Relaxed surfaces of SbHf10Ge4Si8Te (Pmmn)

Miller indices refer to the conventional cell with roughly a = 3.7 Å, b = 3.7 Å, c = 63.1 Å. A slab's termination, or an adsorbate's site, needn't be the most stable one. Unless it was free, the lattice is the bulk crystal's, which may come from another functional.

A (111) slab (32 Ge, 80 Hf, 8 Sb, 64 Si and 8 Te atoms), relaxed in r2SCAN with the first 74 atoms held:
192
Lattice="5.2608 0 0 2.6319 63.271 0 0 0 25.3727" pbc="T T F"
Hf 5.259 46.657 10.69
Si 1.313 18.428 10.832
Hf 2.629 48.702 10.775
Si 5.259 49.354 10.802
Hf 3.943 19.082 10.859
Hf 1.313 21.13 10.944
Si 3.943 21.775 10.971
Si 2.629 55.785 11.07
Hf 5.259 56.54 11.101
Ge 1.313 26.26 11.158
Ge 3.943 26.264 11.158
Hf 2.629 60.857 11.281
Sb 5.259 62.104 11.333
Sb 5.258 0.73 11.412
Hf 2.627 1.977 11.464
Hf 5.258 6.293 11.643
Ge 3.943 36.573 11.587
Ge 6.574 36.569 11.587
Si 2.627 7.049 11.675
Si 6.574 41.058 11.773
Hf 3.943 41.703 11.8
Si 5.258 13.48 11.942
Hf 6.574 43.752 11.886
Si 3.943 44.406 11.913
Hf 2.627 14.132 11.969
Hf 5.258 16.176 12.054
Si 2.627 16.827 12.082
Si 3.943 50.845 12.181
Hf 6.574 51.499 12.208
Si 5.258 23.255 12.349
Hf 3.943 53.545 12.293
Si 6.574 54.195 12.32
Hf 2.627 24.028 12.381
Ge 3.943 58.676 12.507
Ge 6.574 58.691 12.507
Hf 5.258 28.321 12.56
Te 2.627 29.682 12.616
Te 5.258 33.042 12.756
Hf 2.627 34.403 12.813
Ge 1.311 4.033 12.866
Ge 3.942 4.048 12.866
Hf 5.258 38.696 12.992
Si 2.627 39.47 13.024
Si 1.311 8.529 13.053
Hf 3.942 9.18 13.08
Hf 1.311 11.225 13.165
Si 3.942 11.879 13.192
Si 5.258 45.898 13.291
Hf 2.627 46.548 13.318
Hf 5.258 48.592 13.403
Si 2.627 49.244 13.43
Si 3.942 18.318 13.46
Hf 1.311 18.973 13.487
Hf 3.942 21.021 13.572
Si 1.311 21.666 13.599
Si 5.258 55.676 13.698
Hf 2.627 56.431 13.729
Ge 1.311 26.155 13.786
Ge 3.942 26.151 13.786
Hf 5.258 60.748 13.909
Sb 2.626 0.62 14.04
Sb 2.627 61.995 13.961
Hf 5.256 1.867 14.092
Ge 3.942 36.46 14.215
Ge 6.572 36.464 14.215
Hf 2.626 6.184 14.271
Si 5.256 6.939 14.303
Si 3.942 40.949 14.402
Hf 6.572 41.594 14.428
Hf 3.942 43.642 14.514
Si 6.572 44.297 14.541
Si 2.626 13.371 14.57
Hf 5.256 14.023 14.598
Hf 2.626 16.067 14.683
Te 5.258 33.823 7.094
Ge 3.901 4.401 7.566
Si 1.326 8.762 7.697
Si 2.605 39.796 7.706
Sb 2.637 1.685 7.832
Ge 1.224 4.367 7.762
Si 3.995 12.095 7.834
Hf 2.627 34.636 7.884
Si 5.205 46.133 7.911
Hf 3.907 9.431 8.002
Hf 5.247 39.011 7.979
Si 2.673 49.46 8.048
Hf 1.302 11.411 8.062
Si 3.894 18.57 8.081
Si 1.285 21.897 8.222
Hf 2.644 46.795 8.209
Hf 5.235 48.771 8.27
Si 5.268 55.8 8.344
Hf 1.325 19.231 8.361
Hf 3.956 21.217 8.445
Sb 2.638 62.144 8.402
Ge 1.505 25.965 8.568
Ge 4.082 26.423 8.568
Hf 2.631 56.569 8.656
Si 5.204 7.171 8.848
Hf 5.272 60.988 8.805
Hf 5.259 2.06 8.884
Ge 3.948 36.75 8.901
Ge 6.579 36.754 8.908
Si 3.971 41.285 8.926
Hf 2.577 6.488 9.034
Si 6.612 44.481 9.025
Si 2.612 13.664 9.065
Si 5.282 16.907 9.203
Hf 6.6 41.776 9.243
Hf 3.986 43.957 9.309
Si 6.527 51.015 9.293
Hf 5.242 14.18 9.391
Hf 2.653 16.361 9.472
Si 2.646 23.441 9.477
Si 3.901 54.224 9.463
Hf 3.891 51.516 9.62
Hf 6.532 53.7 9.729
Ge 6.577 58.76 9.711
Hf 5.259 24.026 9.786
Ge 3.931 58.764 9.785
Te 5.283 29.626 9.852
Hf 2.654 28.341 9.991
Te 2.627 33.062 10.139
Ge 3.948 4.175 10.185
Hf 5.254 34.536 10.18
Ge 1.307 4.182 10.296
Hf 2.627 38.866 10.404
Si 3.97 8.619 10.481
Hf 1.316 9.298 10.477
Si 5.226 39.644 10.458
Hf 3.951 11.349 10.553
Si 1.345 12.022 10.598
Si 2.605 45.987 10.694
Si 5.28 16.737 14.679
Si 6.54 50.702 14.774
Hf 3.934 51.375 14.82
Si 2.659 23.08 14.915
Hf 6.57 53.427 14.896
Si 3.916 54.105 14.892
Hf 5.258 23.858 14.968
Ge 6.578 58.542 15.076
Hf 2.631 28.188 15.193
Te 5.258 29.662 15.233
Ge 3.938 58.549 15.188
Hf 5.231 34.384 15.381
Te 2.602 33.099 15.521
Ge 3.954 3.96 15.588
Hf 1.353 9.024 15.643
Hf 2.626 38.698 15.586
Ge 1.308 3.965 15.662
Hf 3.994 11.208 15.753
Si 3.984 8.501 15.909
Si 5.239 39.283 15.895
Hf 5.232 46.363 15.901
Hf 2.643 48.545 15.982
Si 1.359 11.709 16.079
Hf 3.9 18.767 16.064
Hf 1.285 20.948 16.13
Si 2.604 45.817 16.17
Si 1.273 18.243 16.348
Si 5.273 49.06 16.308
Hf 5.308 56.236 16.339
Si 3.914 21.44 16.447
Ge 1.306 25.971 16.465
Ge 3.937 25.974 16.472
Si 2.681 55.553 16.525
Hf 2.626 60.665 16.488
Hf 2.613 1.736 16.567
Hf 5.254 6.156 16.717
Ge 3.803 36.301 16.805
Ge 6.38 36.759 16.804
Hf 3.929 41.507 16.927
Sb 5.248 0.58 16.97
Si 2.617 6.924 17.029
Hf 6.56 43.494 17.012
Hf 2.65 13.953 17.103
Hf 5.241 15.929 17.163
Si 6.6 40.828 17.151
Si 5.213 13.264 17.325
Si 3.991 44.154 17.292
Hf 6.584 51.313 17.311
Hf 2.638 23.713 17.394
Hf 3.978 53.294 17.371
Si 2.68 16.591 17.462
Hf 5.258 28.089 17.488
Si 3.89 50.629 17.539
Sb 5.248 61.04 17.541
Ge 6.661 58.357 17.611
Si 5.28 22.928 17.667
Si 6.56 53.962 17.675
Ge 3.985 58.323 17.807
Te 2.627 28.901 18.279
